Relaxed surfaces of BTa2Nb6 (Cmcm)

Miller indices refer to the conventional cell with roughly a = 3.3 Å, b = 55.8 Å, c = 3.2 Å. A slab's termination, or an adsorbate's site, needn't be the most stable one. Unless it was free, the lattice is the bulk crystal's, which may come from another functional.

A (010) slab (2 B, 12 Nb and 4 Ta atoms), relaxed in r2SCAN with the first 12 atoms held:
18
Lattice="3.2441 0 0 0 3.2986 0 0 0 40.9604" pbc="T T F"
Nb 0.811 1.649 12.452
Nb 2.433 0 14.115
Nb 0.811 1.649 15.789
Nb 2.433 0 17.459
Nb 0.811 1.649 19.117
Nb 2.433 0 20.8
Nb 0.811 1.649 22.468
Ta 2.433 0 24.103
Ta 0.811 1.649 25.881
B 2.433 0 26.628
B 0.811 0 27.683
Ta 2.433 1.649 28.43
Nb 2.433 0 7.61
Nb 0.811 1.649 9.082
Nb 2.433 0 10.734
Ta 0.811 0 30.237
Nb 2.433 1.649 31.854
Nb 0.811 0 33.339

A (010) slab (2 B, 12 Nb and 4 Ta atoms), relaxed in r2SCAN with the first 12 atoms held:
18
Lattice="3.2441 0 0 0 3.2986 0 0 0 40.9693" pbc="T T F"
Nb 2.433 1.649 12.456
Nb 0.811 0 14.115
Nb 2.433 1.649 15.798
Nb 0.811 0 17.466
Ta 2.433 1.649 19.1
Ta 0.811 0 20.878
B 2.433 1.649 21.625
B 0.811 1.649 22.681
Ta 2.433 0 23.427
Ta 0.811 1.649 25.206
Nb 2.433 0 26.84
Nb 0.811 1.649 28.508
Nb 0.811 0 7.619
Nb 2.433 1.649 9.085
Nb 0.811 0 10.741
Nb 2.433 0 30.239
Nb 0.811 1.649 31.885
Nb 2.433 0 33.358

A (111) slab (10 B, 60 Nb and 20 Ta atoms), relaxed in r2SCAN:
90
Lattice="4.6266 0 0 -1.1759 27.7676 0 0 0 25.2554" pbc="T T F"
Ta 4.056 2.868 7.65
B 4.031 0.479 7.657
Ta 1.701 1.141 7.715
Nb 1.797 4.51 7.726
Nb 4.164 6.18 7.796
Nb 1.867 7.875 7.868
Nb 4.17 9.538 7.906
Nb 1.853 11.211 7.978
Nb -0.454 12.895 8.028
Nb 1.863 14.568 8.085
Nb -0.447 16.252 8.149
Nb 1.869 17.937 8.191
Nb -0.445 19.593 8.263
Nb 1.868 21.318 8.318
Nb -0.501 23.004 8.365
Ta 1.779 24.615 8.426
B 1.77 27.073 8.46
Ta -0.562 26.404 8.645
B 1.763 0.345 9.879
Ta 4.088 1.092 9.912
Ta 1.788 2.842 9.929
Nb 4.125 4.481 9.983
Nb 1.842 6.129 10.032
Nb 4.168 7.808 10.085
Nb 1.859 9.473 10.151
Nb -0.454 11.14 10.194
Nb 1.862 12.811 10.253
Nb -0.45 14.475 10.307
Nb 1.864 16.15 10.362
Nb -0.449 17.819 10.429
Nb 1.866 19.49 10.475
Nb -0.456 21.177 10.532
Nb 1.841 22.839 10.611
Ta -0.488 24.483 10.705
Ta 1.814 26.251 10.828
B -0.501 27.011 10.9
B 4.152 0.211 12.116
Ta 1.84 0.984 12.161
Ta 4.161 2.765 12.253
Nb 1.845 4.408 12.319
Nb 4.163 6.077 12.385
Nb 1.853 7.741 12.437
Nb 4.173 9.386 12.49
Nb 1.862 11.048 12.545
Nb -0.453 12.714 12.599
Nb 1.86 14.38 12.656
Nb -0.455 16.046 12.711
Nb 1.861 17.707 12.766
Nb -0.446 19.353 12.819
Nb 1.871 21.016 12.871
Nb -0.438 22.685 12.937
Ta 1.872 24.328 13.002
Ta -0.432 26.109 13.094
B 1.882 26.882 13.14
B 1.909 0.082 14.356
Ta 4.22 0.842 14.427
Ta 1.895 2.61 14.551
Nb 4.193 4.255 14.645
Nb 1.863 5.916 14.723
Nb 4.167 7.603 14.781
Nb 1.856 9.274 14.827
Nb -0.456 10.944 14.894
Nb 1.857 12.618 14.948
Nb -0.455 14.282 15.003
Nb 1.861 15.953 15.062
Nb -0.452 17.62 15.105
Nb 1.865 19.286 15.17
Nb -0.435 20.965 15.224
Nb 1.908 22.612 15.272
Ta -0.38 24.252 15.326
Ta 1.946 26.002 15.343
B -0.356 26.748 15.376
Ta 1.969 0.69 16.61
B 4.264 0.02 16.795
Ta 4.254 2.478 16.83
Nb 1.908 4.089 16.891
Nb 4.166 5.775 16.937
Nb 1.852 7.501 16.993
Nb 4.165 9.156 17.065
Nb 1.854 10.842 17.107
Nb -0.456 12.525 17.17
Nb 1.861 14.199 17.227
Nb -0.446 15.882 17.278
Nb 1.864 17.555 17.349
Nb -0.459 19.218 17.387
Nb 1.869 20.913 17.459
Nb -0.389 22.583 17.529
Ta -0.294 25.952 17.54
Ta 1.978 24.226 17.605
B 2.002 26.615 17.598

A (101) slab (18 B, 108 Nb and 36 Ta atoms), relaxed in r2SCAN:
162
Lattice="4.6266 0 0 0 55.4871 0 0 0 24.1519" pbc="T T F"
Ta 0.638 2.989 7.49
Nb 2.895 4.644 7.481
Nb 0.527 6.32 7.491
Nb 2.832 8.027 7.498
Nb 0.531 9.689 7.477
Nb 2.845 11.357 7.493
Nb 0.525 13.039 7.487
Nb 2.838 14.705 7.487
Nb 0.531 16.387 7.493
Nb 2.845 18.055 7.477
Nb 0.519 19.717 7.498
Nb 2.841 21.424 7.491
Nb 0.582 23.1 7.481
Ta 2.951 24.755 7.49
B 0.668 0.596 7.629
Ta 2.997 1.264 7.644
Ta 0.684 26.479 7.644
B 2.981 27.148 7.629
B 4.075 28.255 8.527
B 1.762 54.975 8.527
Ta 4.066 30.712 8.615
Ta 1.752 52.518 8.615
Ta 1.779 28.928 8.732
Nb 1.725 32.316 8.668
Nb 3.998 34.01 8.697
Nb 1.677 35.722 8.718
Nb 3.992 37.392 8.701
Nb 1.688 39.096 8.709
Nb 4.007 40.78 8.697
Nb 1.694 42.451 8.697
Nb 4.001 44.135 8.709
Nb 1.679 45.839 8.701
Nb 3.99 47.509 8.718
Nb 1.685 49.221 8.697
Nb 4.038 50.915 8.668
Ta 4.092 54.302 8.732
Nb 0.566 4.729 9.735
Nb 2.852 6.376 9.718
Nb 0.53 8.052 9.715
Nb 2.842 9.714 9.728
Nb 0.528 11.377 9.715
Nb 2.838 13.043 9.719
Nb 0.525 14.701 9.719
Nb 2.841 16.367 9.715
Nb 0.529 18.029 9.728
Nb 2.843 19.691 9.715
Nb 0.538 21.368 9.718
Nb 2.88 23.015 9.735
B 2.927 0.587 9.847
Ta 0.602 1.339 9.84
Ta 2.904 3.087 9.757
Ta 0.591 24.656 9.757
Ta 2.916 26.405 9.84
B 0.614 27.157 9.847
Ta 4.031 28.955 10.931
Ta 1.707 30.716 10.91
Nb 4.011 32.356 10.903
Nb 1.69 34.019 10.903
Nb 3.996 35.721 10.902
Nb 1.685 37.405 10.896
Nb 4.001 39.082 10.893
Nb 1.689 40.774 10.903
Nb 4.002 42.457 10.903
Nb 1.688 44.148 10.893
Nb 3.998 45.826 10.896
Nb 1.683 47.51 10.902
Nb 4.004 49.212 10.903
Nb 1.698 50.875 10.903
Ta 4.021 52.514 10.91
Ta 1.718 54.276 10.931
B 1.718 28.19 10.952
B 4.031 55.04 10.952
B 0.53 0.587 12.076
Ta 2.843 1.369 12.076
Ta 0.53 3.149 12.076
Nb 2.843 4.779 12.076
Nb 0.53 6.439 12.076
Nb 2.843 8.092 12.076
Nb 0.53 9.729 12.076
Nb 2.843 11.381 12.076
Nb 0.53 13.042 12.076
Nb 2.843 14.702 12.076
Nb 0.53 16.362 12.076
Nb 2.843 18.015 12.076
Nb 0.53 19.651 12.076
Nb 2.843 21.304 12.076
Nb 0.53 22.965 12.076
Ta 2.843 24.594 12.076
Ta 0.53 26.375 12.076
B 2.843 27.157 12.076
B 3.969 28.19 13.2
Ta 1.656 28.955 13.221
Ta 3.98 30.716 13.242
Nb 1.676 32.356 13.249
Nb 3.996 34.019 13.249
Nb 3.998 40.774 13.249
Nb 1.685 42.457 13.249
Nb 1.683 49.212 13.249
Nb 3.989 50.875 13.249
Ta 1.666 52.514 13.242
Ta 3.969 54.276 13.221
B 1.656 55.04 13.2
Nb 1.691 35.721 13.25
Nb 4.002 37.405 13.256
Nb 1.686 39.082 13.259
Nb 3.999 44.148 13.259
Nb 1.689 45.826 13.256
Nb 4.004 47.51 13.25
B 2.76 0.587 14.305
Ta 0.458 1.339 14.312
Ta 2.771 26.405 14.312
B 0.447 27.157 14.305
Ta 2.783 3.087 14.395
Nb 0.494 4.729 14.417
Nb 2.835 6.376 14.434
Nb 0.53 8.052 14.436
Nb 2.845 9.714 14.424
Nb 0.532 11.377 14.437
Nb 2.849 13.043 14.433
Nb 0.535 14.701 14.433
Nb 2.846 16.367 14.437
Nb 0.532 18.029 14.424
Nb 2.844 19.691 14.436
Nb 0.522 21.368 14.434
Nb 2.807 23.015 14.417
Ta 0.469 24.656 14.395
Ta 3.908 28.928 15.419
Nb 4.01 35.722 15.434
Nb 3.999 39.096 15.443
Nb 1.686 44.135 15.443
Nb 1.697 47.509 15.434
Ta 1.595 54.302 15.419
Ta 1.621 30.712 15.537
Nb 3.962 32.316 15.484
Nb 1.689 34.01 15.455
Nb 1.694 37.392 15.451
Nb 1.68 40.78 15.455
Nb 3.993 42.451 15.455
Nb 4.008 45.839 15.451
Nb 4.002 49.221 15.455
Nb 1.649 50.915 15.484
Ta 3.935 52.518 15.537
B 1.612 28.255 15.625
B 3.925 54.975 15.625
B 0.393 0.596 16.523
Ta 2.69 1.264 16.508
Ta 0.376 26.479 16.508
B 2.706 27.148 16.523
Ta 0.422 2.989 16.662
Nb 2.792 4.644 16.671
Nb 0.533 6.32 16.661
Nb 2.855 8.027 16.654
Nb 0.529 9.689 16.675
Nb 2.842 11.357 16.659
Nb 0.535 13.039 16.664
Nb 2.849 14.705 16.664
Nb 0.529 16.387 16.659
Nb 2.842 18.055 16.675
Nb 0.541 19.717 16.654
Nb 2.846 21.424 16.661
Nb 0.479 23.1 16.671
Ta 2.736 24.755 16.662

A (131) slab (10 B, 60 Nb and 20 Ta atoms), relaxed in r2SCAN:
90
Lattice="4.6266 0 0 1.0988 27.9596 0 0 0 26.1692" pbc="T T F"
Nb 4.151 14.76 7.755
Nb 1.836 16.368 7.782
Nb 4.164 17.909 7.951
B 4.032 0.23 8.2
Nb 1.841 19.619 8.154
Ta 1.701 0.889 8.312
Nb 4.14 21.251 8.297
Ta 4.06 2.614 8.39
Nb 1.77 22.916 8.478
Nb 1.801 4.23 8.598
Ta 4.053 24.524 8.662
Nb 4.162 5.912 8.8
B 4.044 26.96 8.912
Nb 1.86 7.606 8.983
Ta 1.714 26.272 9.033
Nb 4.163 9.226 9.113
Nb 1.838 10.905 9.3
Nb 4.153 12.538 9.489
Nb 1.84 14.201 9.648
Nb 4.153 15.922 10.022
Nb 1.839 17.572 10.191
Nb 4.15 19.231 10.336
B 2.863 27.871 10.402
Ta 4.09 0.653 10.499
Nb 1.821 20.923 10.517
Ta 1.79 2.394 10.661
Nb 4.116 22.562 10.704
Nb 4.125 4.025 10.849
Ta 1.787 24.189 10.926
Nb 1.839 5.668 11.01
Nb 4.163 7.344 11.185
Ta 4.089 25.937 11.194
B 1.773 26.687 11.329
Nb 1.849 9.005 11.373
Nb 4.158 10.667 11.541
Nb 1.842 12.323 11.774
Nb 4.154 13.931 12.05
Nb 1.838 15.558 12.313
Nb 4.147 17.228 12.471
Nb 1.833 18.866 12.641
B 5.253 27.547 12.62
Ta 1.841 0.352 12.73
Nb 4.146 20.526 12.822
Ta 4.162 2.119 12.968
Nb 1.835 22.195 13.002
Nb 1.847 3.756 13.167
Ta 4.146 23.832 13.201
Nb 4.162 5.425 13.347
Ta 1.841 25.599 13.44
Nb 1.849 7.085 13.529
B 4.155 26.363 13.549
Nb 4.161 8.722 13.698
Nb 1.844 10.393 13.856
Nb 4.154 12.019 14.119
Nb 1.84 13.628 14.395
Nb 4.15 15.284 14.628
Nb 1.833 16.945 14.796
B 3.008 27.223 14.84
Ta 4.22 0.014 14.976
Nb 4.146 18.606 14.985
Ta 1.894 1.762 15.244
Nb 1.843 20.282 15.159
Nb 4.183 21.926 15.32
Nb 4.192 3.389 15.465
Ta 1.892 23.557 15.508
Nb 1.861 5.028 15.653
Ta 4.219 25.298 15.67
Nb 4.159 6.72 15.833
B 1.918 26.039 15.767
Nb 1.843 8.378 15.979
Nb 4.156 10.028 16.147
Nb 1.842 11.75 16.521
Nb 4.156 13.413 16.68
Nb 1.844 15.045 16.869
Nb 4.146 16.725 17.056
Ta 3.067 27.639 17.136
Nb 1.822 18.344 17.186
B 5.364 26.95 17.257
Nb 4.147 20.039 17.369
Ta 4.255 1.427 17.508
Nb 1.881 21.72 17.571
Nb 1.912 3.034 17.691
Ta 4.249 23.336 17.779
Nb 4.169 4.699 17.872
Ta 1.981 25.061 17.858
Nb 1.841 6.331 18.016
B 4.276 25.721 17.969
Nb 4.145 8.042 18.219
Nb 1.846 9.583 18.387
Nb 4.157 11.19 18.415

A (1 17 0) slab (10 B, 60 Nb and 20 Ta atoms), relaxed in r2SCAN:
90
Lattice="3.2441 0 0 0 39.4444 0 0 0 24.9309" pbc="T T F"
B 0.811 20.325 7.711
Nb 0.811 8.386 7.848
Nb 2.433 10.754 7.841
Nb 0.811 13.085 7.803
Ta 2.433 15.436 7.805
Ta 0.811 17.84 7.803
Nb 2.433 1.346 7.893
Nb 0.811 3.699 7.87
Nb 2.433 6.034 7.853
Nb 0.811 33.748 7.94
Nb 2.433 36.092 7.924
Nb 0.811 38.444 7.908
Ta 0.811 24.427 8.009
Nb 2.433 26.664 7.989
Nb 0.811 29.038 7.997
Nb 2.433 31.39 7.953
B 2.433 19.61 8.113
Ta 2.433 22.021 8.179
B 0.811 22.67 9.822
Nb 0.811 15.479 10.039
Ta 2.433 17.812 10.031
Ta 0.811 20.234 10.019
Nb 0.811 1.363 10.139
Nb 2.433 3.707 10.126
Nb 0.811 6.053 10.106
Nb 2.433 8.402 10.088
Nb 0.811 10.759 10.077
Nb 2.433 13.126 10.057
Nb 2.433 29.045 10.234
Nb 0.811 31.398 10.197
Nb 2.433 33.759 10.179
Nb 0.811 36.106 10.174
Nb 2.433 38.458 10.155
Ta 0.811 26.733 10.26
Ta 2.433 24.353 10.394
B 2.433 21.925 10.553
B 0.811 24.988 12.09
Ta 0.811 22.57 12.255
Nb 0.811 8.423 12.439
Nb 2.433 10.78 12.417
Nb 0.811 13.126 12.406
Nb 2.433 15.479 12.406
Nb 0.811 17.83 12.383
Ta 2.433 20.16 12.387
Nb 2.433 1.373 12.492
Nb 0.811 3.725 12.474
Nb 2.433 6.071 12.457
Ta 0.811 29.081 12.544
Nb 2.433 31.411 12.547
Nb 0.811 33.762 12.525
Nb 2.433 36.115 12.524
Nb 0.811 38.461 12.514
Ta 2.433 26.671 12.676
B 2.433 24.252 12.841
B 0.811 27.316 14.378
Ta 0.811 24.888 14.537
Nb 2.433 17.843 14.734
Nb 0.811 20.196 14.697
Ta 2.433 22.508 14.671
Nb 0.811 1.394 14.843
Nb 2.433 3.743 14.825
Nb 0.811 6.089 14.805
Nb 2.433 8.434 14.791
Nb 0.811 10.782 14.776
Nb 2.433 13.135 14.757
Nb 0.811 15.482 14.752
Ta 2.433 29.007 14.911
Ta 0.811 31.428 14.9
Nb 2.433 33.762 14.892
Nb 0.811 36.114 14.874
Nb 2.433 38.482 14.853
B 2.433 26.57 15.109
Ta 0.811 27.22 16.752
B 0.811 29.63 16.818
Nb 2.433 20.203 16.934
Nb 0.811 22.576 16.942
Ta 2.433 24.813 16.922
Nb 0.811 8.45 17.038
Nb 2.433 10.797 17.023
Nb 0.811 13.148 17.007
Nb 2.433 15.492 16.991
Nb 0.811 17.851 16.978
Nb 2.433 1.41 17.083
Nb 0.811 3.762 17.077
Nb 2.433 6.097 17.061
Ta 2.433 31.401 17.128
Ta 0.811 33.804 17.126
Nb 2.433 36.156 17.128
Nb 0.811 38.487 17.09
B 2.433 28.916 17.22

A (151) slab (10 B, 60 Nb and 20 Ta atoms), relaxed in r2SCAN:
90
Lattice="4.6266 0 0 -1.253 28.3397 0 0 0 26.3379" pbc="T T F"
Nb 4.144 7.855 7.886
Nb 1.83 9.466 7.994
Nb 1.789 21.592 8.061
Nb -0.581 23.189 8.214
Nb 4.136 10.97 8.271
B 4.034 0.019 8.412
Ta 1.708 0.667 8.587
Nb 1.823 12.708 8.58
Ta 1.703 24.651 8.554
Ta 4.064 2.371 8.786
Nb -0.487 14.293 8.827
B 1.699 27.061 8.996
Nb 1.814 3.958 9.099
Nb 1.832 15.913 9.095
Ta -0.634 26.383 9.073
Nb -0.498 17.595 9.387
Nb 4.151 5.556 9.484
Nb 1.794 19.197 9.663
Nb 1.838 7.228 9.752
Nb -0.541 20.876 9.945
Nb 4.144 8.894 10.223
Nb 1.762 22.521 10.445
Nb 1.826 10.536 10.482
B 0.51 27.845 10.588
Ta 4.095 0.231 10.738
Nb -0.489 12.183 10.737
Ta -0.565 24.122 10.792
Nb 1.824 13.843 11.026
Ta 1.79 1.95 11.059
Ta 1.74 25.845 11.192
Nb -0.491 15.481 11.307
Nb 4.127 3.554 11.382
B -0.576 26.584 11.399
Nb 1.815 17.129 11.586
Nb 1.836 5.169 11.739
Nb -0.512 18.756 11.91
Nb 4.153 6.779 12.122
Nb 1.794 20.346 12.292
Nb 1.832 8.387 12.477
Nb 4.138 10.049 12.742
Nb -0.521 21.95 12.674
B 2.9 27.318 12.759
Ta 0.589 28.073 12.939
Nb 1.822 11.701 13.013
Ta 1.795 23.568 13.001
Ta 4.161 1.468 13.337
Nb -0.492 13.335 13.324
Ta -0.512 25.303 13.399
Nb 1.818 14.987 13.596
B 1.804 26.058 13.579
Nb 1.851 3.086 13.664
Nb -0.502 16.649 13.861
Nb 4.162 4.69 14.045
Nb 1.804 18.257 14.216
Nb 1.842 6.28 14.428
Nb -0.505 19.867 14.599
Nb 4.142 7.907 14.751
B 0.654 26.792 14.938
Nb 1.822 9.555 15.031
Nb 1.829 21.483 14.956
Ta 2.964 27.531 15.146
Nb -0.494 11.193 15.311
Ta -0.46 23.086 15.278
Ta 1.895 0.914 15.546
Nb 1.82 12.853 15.601
Ta 1.862 24.805 15.6
B -0.433 25.531 15.75
Nb 4.195 2.515 15.893
Nb -0.496 14.5 15.856
Nb 1.813 16.143 16.115
Nb 1.871 4.16 16.393
Nb -0.508 17.808 16.586
Nb 4.162 5.839 16.675
Nb 1.806 19.48 16.854
Nb 1.828 7.441 16.951
Nb 4.125 9.123 17.243
Nb -0.484 21.079 17.239
B 3.005 26.315 17.342
Ta 0.711 26.993 17.264
Nb 1.817 10.744 17.511
Ta 1.892 22.665 17.552
Ta 4.254 0.385 17.784
Nb -0.493 12.328 17.758
Ta -0.378 24.369 17.75
B 1.923 25.017 17.926
Nb 1.911 1.847 18.124
Nb 1.821 14.066 18.067
Nb 4.168 3.444 18.277
Nb -0.5 15.57 18.344
Nb 1.813 17.181 18.452

A (001) slab (8 B, 48 Nb and 16 Ta atoms), relaxed in r2SCAN:
72
Lattice="3.2986 0 0 1.6493 27.7435 0 0 0 26.2545" pbc="T T F"
Nb 3.299 4.578 7.539
Nb 3.299 7.987 7.592
Nb 3.299 11.343 7.595
Nb 3.299 14.692 7.582
Nb 3.299 18.053 7.567
Nb 3.299 21.412 7.559
Ta 3.299 24.793 7.613
Ta 3.299 1.175 7.686
B 3.299 27.309 7.753
Nb 1.649 6.304 8.97
Nb 1.649 9.669 9.003
Nb 1.649 13.024 9.001
Nb 1.649 16.376 8.984
Nb 1.649 19.729 8.967
Nb 1.649 23.104 8.971
Ta 1.649 3.012 9.06
Ta 1.649 26.47 9.149
B 1.649 0.525 9.255
Nb 3.299 4.703 10.647
Nb 3.299 8.016 10.642
Nb 3.299 14.7 10.633
Nb 3.299 18.05 10.624
Nb 3.299 21.397 10.614
Nb 3.299 11.353 10.651
Ta 3.299 24.657 10.694
Ta 3.299 1.303 10.758
B 3.299 27.242 10.793
Ta 1.649 3.078 12.344
Nb 1.649 6.377 12.35
Nb 1.649 13.033 12.344
Nb 1.649 16.376 12.323
Nb 1.649 19.693 12.329
Nb 1.649 23.024 12.331
Ta 1.649 26.459 12.33
B 1.649 0.516 12.353
Nb 1.649 9.699 12.357
Ta 3.299 1.285 13.924
Nb 3.299 4.719 13.923
Nb 3.299 8.051 13.926
Nb 3.299 11.367 13.932
Nb 3.299 14.71 13.91
Nb 3.299 18.045 13.897
Nb 3.299 21.367 13.905
Ta 3.299 24.665 13.91
B 3.299 27.227 13.902
B 1.649 0.502 15.461
Ta 1.649 26.44 15.496
Ta 1.649 3.087 15.56
Nb 1.649 6.347 15.641
Nb 1.649 9.693 15.63
Nb 1.649 13.043 15.621
Nb 1.649 16.391 15.603
Nb 1.649 19.728 15.612
Nb 1.649 23.041 15.607
B 3.299 27.218 17
Ta 3.299 1.274 17.106
Ta 3.299 24.732 17.194
Nb 3.299 4.639 17.283
Nb 3.299 8.015 17.287
Nb 3.299 11.367 17.271
Nb 3.299 14.72 17.254
Nb 3.299 18.074 17.252
Nb 3.299 21.44 17.284
B 1.649 0.434 18.501
Ta 1.649 2.95 18.641
Ta 1.649 26.569 18.569
Nb 1.649 6.331 18.696
Nb 1.649 9.69 18.688
Nb 1.649 13.052 18.672
Nb 1.649 16.4 18.659
Nb 1.649 19.757 18.663
Nb 1.649 23.166 18.715

A (021) slab (8 B, 48 Nb and 16 Ta atoms), relaxed in r2SCAN:
72
Lattice="3.2986 0 0 1.6493 27.9326 0 0 0 27.6538" pbc="T T F"
Nb 3.299 21.217 7.561
Nb 1.649 9.336 7.922
Ta 3.299 24.486 8.029
Nb 1.649 12.623 8.277
B 3.299 26.983 8.439
Nb 1.649 16.032 8.543
Ta 3.299 0.655 8.553
Nb 1.649 19.39 8.685
Nb 3.299 4.12 8.812
Nb 3.299 7.547 9.064
Nb 1.649 22.644 9.211
Nb 3.299 10.78 9.538
Ta 1.649 25.991 9.732
Nb 3.299 14.15 9.789
B 3.299 27.77 10.038
Ta 1.649 2.341 10.123
Nb 3.299 17.502 10.098
Nb 1.649 5.638 10.395
Nb 3.299 20.807 10.599
Nb 1.649 8.981 10.962
Ta 3.299 24.014 11.066
Nb 1.649 12.305 11.297
B 3.299 26.571 11.452
Ta 3.299 0.438 11.619
Nb 1.649 15.613 11.558
Nb 3.299 3.829 11.888
Nb 1.649 18.912 11.999
Nb 3.299 7.118 12.342
Nb 1.649 22.202 12.515
Nb 3.299 10.415 12.85
Ta 1.649 25.616 12.892
Nb 3.299 13.769 13.113
B 3.299 27.404 13.115
Ta 1.649 2.022 13.391
Nb 3.299 17.093 13.418
Nb 1.649 5.301 13.766
Nb 3.299 20.371 13.888
Nb 1.649 8.579 14.236
Ta 3.299 23.65 14.263
Nb 1.649 11.903 14.541
B 3.299 26.2 14.538
Ta 3.299 0.055 14.762
Nb 1.649 15.257 14.804
Nb 3.299 3.47 15.139
Nb 1.649 18.554 15.312
Nb 3.299 6.76 15.654
Nb 1.649 21.843 15.766
Ta 1.649 25.234 16.034
Nb 3.299 10.059 16.096
B 3.299 27.034 16.202
Nb 3.299 13.366 16.356
Ta 1.649 1.657 16.588
Nb 3.299 16.691 16.692
Nb 1.649 4.865 17.055
Nb 3.299 20.034 17.258
Ta 3.299 23.331 17.531
Nb 1.649 8.17 17.556
B 3.299 25.834 17.616
Nb 1.649 11.522 17.865
Ta 1.649 27.614 17.921
Nb 1.649 14.891 18.115
Nb 3.299 3.028 18.443
Nb 1.649 18.125 18.59
Nb 1.649 21.552 18.841
Nb 3.299 6.282 18.969
Nb 3.299 9.64 19.111
Ta 1.649 25.017 19.101
B 3.299 26.621 19.215
Nb 3.299 13.049 19.377
Ta 1.649 1.186 19.625
Nb 3.299 16.336 19.732
Nb 1.649 4.455 20.093

A (061) slab (8 B, 48 Nb and 16 Ta atoms), relaxed in r2SCAN:
72
Lattice="3.2986 0 0 1.6493 29.4011 0 0 0 27.0169" pbc="T T F"
Nb 1.649 11.514 7.671
Nb 3.299 16.859 7.675
Ta 1.649 22.209 8.021
Nb 1.649 4.231 8.441
Nb 3.299 9.459 8.407
Nb 1.649 14.749 8.423
Nb 1.649 28.318 8.395
Ta 3.299 20.007 8.617
B 3.299 23.677 8.65
Nb 3.299 2.128 9.217
Ta 3.299 26.166 9.195
Nb 1.649 7.407 9.332
Nb 3.299 12.543 9.486
Nb 1.649 17.831 9.524
B 3.299 22.237 9.696
Ta 1.649 23.98 10.247
Nb 3.299 29.268 10.225
Nb 3.299 5.179 10.292
Nb 1.649 10.398 10.518
Nb 3.299 15.683 10.494
Ta 1.649 20.995 10.836
Nb 1.649 27.139 11.248
Nb 1.649 3.044 11.274
Nb 3.299 8.293 11.475
B 3.299 22.67 11.505
Nb 1.649 13.529 11.59
Ta 3.299 18.766 11.648
Nb 3.299 0.894 12.343
Ta 3.299 25.077 12.345
Nb 1.649 6.185 12.42
Nb 3.299 11.406 12.633
Nb 1.649 16.662 12.62
B 3.299 21.148 12.597
Ta 1.649 22.838 13.23
Nb 3.299 4.034 13.421
Nb 3.299 28.151 13.391
Nb 1.649 9.259 13.596
Nb 3.299 14.543 13.626
Ta 1.649 19.856 13.787
Nb 1.649 1.887 14.384
B 3.299 21.546 14.42
Nb 1.649 26.032 14.397
Nb 3.299 7.108 14.597
Nb 1.649 12.399 14.674
Ta 3.299 17.617 14.672
Ta 3.299 23.927 15.369
Nb 1.649 29.165 15.427
Nb 1.649 5 15.541
B 3.299 20.024 15.512
Nb 3.299 10.249 15.743
Nb 1.649 15.555 15.769
Ta 1.649 21.699 16.181
Nb 3.299 2.895 16.498
Nb 3.299 27.011 16.523
Nb 1.649 8.114 16.725
Nb 3.299 13.426 16.792
Ta 1.649 18.714 16.77
B 3.299 20.457 17.321
Nb 1.649 0.75 17.53
Nb 1.649 24.863 17.493
Nb 3.299 5.886 17.685
Nb 1.649 11.165 17.8
Ta 3.299 16.527 17.822
B 3.299 19.017 18.367
Ta 3.299 22.687 18.4
Nb 1.649 3.834 18.61
Nb 3.299 9.062 18.576
Nb 1.649 14.376 18.622
Nb 1.649 27.945 18.594
Ta 1.649 20.485 18.996
Nb 3.299 1.779 19.346
Nb 3.299 25.835 19.342
